Relaxed surfaces of Cu3Se2Te (Imm2)

Miller indices refer to the conventional cell with roughly a = 3.9 Å, b = 9.2 Å, c = 6.5 Å. A slab's termination, or an adsorbate's site, needn't be the most stable one. Unless it was free, the lattice is the bulk crystal's, which may come from another functional.

A (011) slab (12 Cu, 8 Se and 4 Te atoms), relaxed in PBEsol with the first 10 atoms held:
24
Lattice="3.9286 0 0 1.9643 5.6876 0 0 0 35.2291" pbc="T T F"
Cu 1.964 5.564 13.814
Se 1.964 3.22 14.381
Cu 3.929 2.264 15.246
Se 3.929 0.142 16.211
Cu 3.929 5.342 17.405
Te 3.929 2.752 17.824
Cu 1.964 1.815 19.161
Se 3.929 5.158 19.728
Cu 1.964 4.202 20.593
Se 1.964 2.081 21.558
Te 1.964 4.891 7.338
Cu 3.929 3.772 8.505
Se 3.929 1.335 8.904
Cu 1.964 0.396 9.908
Se 3.929 3.916 10.892
Cu 1.964 3.445 12.063
Te 1.964 0.865 12.497
Cu 3.929 1.724 22.822
Te 1.964 4.819 23.141
Cu 3.929 3.923 24.513
Se 3.929 1.621 25.153
Cu 1.964 0.524 25.801
Cu 1.964 4.655 25.927
Se 3.929 4.248 27.11

A (011) slab (24 Cu, 16 Se and 8 Te atoms), relaxed in PBEsol with the first 22 atoms held:
48
Lattice="3.9286 0 0 0 11.3753 0 0 0 35.649" pbc="T T F"
Cu 1.964 5.564 13.814
Cu 0 11.252 13.814
Se 1.964 3.22 14.381
Se 0 8.908 14.381
Cu 0 2.264 15.246
Cu 1.964 7.952 15.246
Se 0 0.142 16.211
Se 1.964 5.83 16.211
Cu 0 5.342 17.405
Cu 1.964 11.03 17.405
Te 0 2.752 17.824
Te 1.964 8.44 17.824
Cu 1.964 1.815 19.161
Cu 0 7.502 19.161
Se 0 5.158 19.728
Se 1.964 10.846 19.728
Cu 1.964 4.202 20.593
Cu 0 9.89 20.593
Se 1.964 2.081 21.558
Se 0 7.768 21.558
Cu 0 1.593 22.752
Cu 1.964 7.28 22.752
Te 0 10.242 7.383
Se 0 1.225 8.505
Cu 1.964 9.243 8.614
Se 1.964 6.937 8.878
Cu 1.964 0.337 9.648
Cu 0 6.275 9.885
Cu 0 1.651 10.844
Se 0 4.041 10.78
Se 1.964 9.66 10.947
Cu 1.964 3.471 11.999
Cu 0 9.127 12.078
Te 1.964 0.81 12.408
Te 0 6.54 12.496
Te 1.964 4.661 23.159
Te 0 10.397 23.198
Cu 0 3.712 24.539
Cu 1.964 9.588 24.61
Se 0 1.357 25.039
Se 1.964 7.242 25.126
Cu 0 6.071 25.539
Cu 1.964 0.462 26.024
Se 0 4.215 26.92
Cu 1.964 2.912 26.964
Se 1.964 9.669 27.027
Cu 0 10.949 27.715
Te 1.964 0.97 28.631

A (013) slab (21 Cu, 14 Se and 7 Te atoms), relaxed in PBEsol with the first 19 atoms held:
42
Lattice="3.9286 0 0 1.9643 14.3471 0 0 0 31.9833" pbc="T T F"
Se 1.964 6.369 12.965
Cu 1.964 14.298 12.959
Cu 3.929 2.7 13.399
Te 1.964 9.392 13.489
Cu 3.929 6.361 14.254
Se 1.964 12.334 14.359
Se 3.929 1.091 15.085
Cu 3.929 9.02 15.079
Cu 3.929 11.77 15.518
Te 3.929 4.114 15.609
Cu 1.964 1.083 16.374
Se 3.929 7.056 16.479
Cu 1.964 3.743 17.199
Se 3.929 10.16 17.205
Cu 1.964 6.492 17.638
Te 3.929 13.183 17.729
Cu 1.964 10.153 18.494
Se 1.964 1.779 18.599
Se 1.964 4.883 19.324
Te 3.929 4.896 9.34
Te 1.964 9.878 9.575
Se 3.929 7.474 9.717
Se 3.929 12.179 10.646
Cu 1.964 5.062 10.94
Cu 1.964 7.927 11.2
Te 1.964 0.506 11.423
Cu 3.929 9.865 11.46
Cu 1.964 11.735 12.008
Se 1.964 3.115 12.244
Cu 1.964 12.842 19.338
Cu 3.929 1.102 19.697
Te 1.964 7.94 19.94
Cu 3.929 14.022 20.393
Cu 3.929 5.05 20.603
Se 1.964 10.896 20.738
Se 1.964 14.095 21.627
Cu 3.929 7.491 21.706
Cu 3.929 10.148 21.804
Cu 1.964 5.978 21.97
Cu 1.964 8.734 22.624
Se 3.929 5.188 22.926
Se 3.929 8.998 23.837

A (130) slab (30 Cu, 20 Se and 10 Te atoms), relaxed in PBEsol with the first 18 atoms held:
60
Lattice="6.5309 0 0 0 15.0217 0 0 0 26.439" pbc="T T F"
Cu 3.282 2.707 12.002
Cu 0.017 10.218 12.002
Cu 0.215 0 12.259
Cu 3.48 7.511 12.259
Cu 0.017 4.804 12.516
Cu 3.282 12.315 12.516
Se 2.025 4.071 13.444
Se 5.29 11.581 13.444
Te 5.113 1.541 13.476
Se 5.29 6.523 13.509
Te 1.848 9.052 13.476
Se 2.025 14.033 13.509
Cu 3.282 5.789 14.437
Cu 0.017 13.3 14.437
Cu 0.215 3.082 14.694
Cu 3.48 10.593 14.694
Cu 3.282 0.376 14.951
Cu 0.017 7.887 14.951
Te 1.899 3.125 8.093
Se 5.085 5.837 8.059
Se 1.9 8.114 8.319
Se 5.143 0.494 8.438
Te 5.064 10.969 8.394
Se 1.934 13.089 8.406
Cu 0.261 4.679 9.182
Cu 0.553 9.716 9.302
Cu 3.454 4.654 9.418
Cu 3.832 2.137 9.511
Cu 3.78 7.152 9.515
Cu 6.453 7.224 9.482
Cu 0.57 14.649 9.47
Cu 6.518 2.128 9.598
Cu 3.271 9.633 9.555
Cu 3.172 14.687 9.56
Cu 0.266 12.113 9.831
Se 1.81 1.209 10.93
Se 5.195 3.681 10.909
Se 5.097 8.655 10.922
Te 1.782 6.052 10.95
Te 5.047 13.55 11.017
Se 2.017 11.005 11.061
Se 1.812 6.872 15.887
Se 1.801 1.866 16.012
Te 1.822 12.068 15.971
Se 5.272 14.482 15.957
Te 4.898 4.387 16.135
Se 5.001 9.286 16.055
Cu 0.786 4.868 16.682
Cu 6.354 1.259 17.015
Cu 3.333 13.739 17.146
Cu 6.441 10.801 17.227
Cu 3.201 8.22 17.283
Cu 3.848 11.129 17.451
Cu 3.339 2.781 17.606
Se 5.381 12.754 18.105
Se 1.92 9.982 18.184
Te 4.098 6.15 18.42
Se 2.069 4.605 18.629
Te 2.92 0.543 18.822
Se 5.132 1.893 18.85

A (101) slab (15 Cu, 10 Se and 5 Te atoms), relaxed in PBEsol with the first 6 atoms held:
30
Lattice="6.0173 0 0 -1.1907 5.8983 0 0 0 28.761" pbc="T T F"
Cu 4.42 1.016 13.863
Cu 0.122 4.534 13.863
Cu 2.378 2.906 13.965
Te 0.851 1.04 14.807
Se 4.594 3.097 14.898
Se 2.127 5.116 14.898
Te 3.716 4.541 7.738
Se 2.494 0.363 7.977
Se -0.137 2.517 7.977
Cu 0.281 0.343 8.985
Cu 3.56 2.272 8.958
Cu 1.523 3.939 8.958
Cu 2.521 0.239 10.367
Cu -0.264 2.519 10.367
Cu 3.677 4.493 10.382
Te 2.156 2.634 11.44
Se 4.581 0.756 11.514
Se -0.165 4.64 11.514
Cu 4.891 2.957 17.215
Cu 1.931 5.38 17.215
Cu 1.105 1.35 17.337
Se 3.338 1.546 18.245
Se 0.855 3.578 18.245
Te 4.391 5.366 18.169
Cu 0.13 0.159 20.604
Cu 3.821 1.566 20.564
Cu 0.779 4.056 20.564
Te 3.356 4.101 21.172
Se 2.268 0.18 21.645
Se -0.272 2.259 21.645

A (031) slab (15 Cu, 10 Se and 5 Te atoms), relaxed in PBEsol with the first 6 atoms held:
30
Lattice="3.9286 0 0 1.9643 10.8468 0 0 0 26.3872" pbc="T T F"
Te 1.964 1.28 12.738
Se 1.964 8.334 12.776
Se 3.929 4.754 12.851
Cu 3.929 7.076 13.058
Cu 1.964 10.653 13.439
Cu 1.964 3.741 13.649
Te 3.942 2.599 7.242
Se 1.97 6.136 7.374
Se 3.937 9.699 7.449
Cu 1.975 8.465 7.692
Cu 1.977 1.192 7.909
Cu 3.933 5.038 8.12
Se 3.943 3.466 9.924
Se 3.941 10.664 9.926
Te 1.973 7.191 9.994
Cu 1.978 2.187 10.329
Cu 3.936 5.745 10.709
Cu 1.978 9.775 10.921
Te 4.082 6.658 15.591
Se 1.982 2.827 15.819
Se 1.95 10.25 15.764
Cu 2.156 5.169 16.371
Cu 3.907 9.051 16.493
Cu 3.979 1.651 16.595
Cu 0.853 3.643 18.006
Cu 2.782 7.166 18.002
Cu 4.82 10.716 18.157
Se 2.792 4.874 18.672
Se 4.72 8.378 18.653
Te 0.854 1.267 19.027
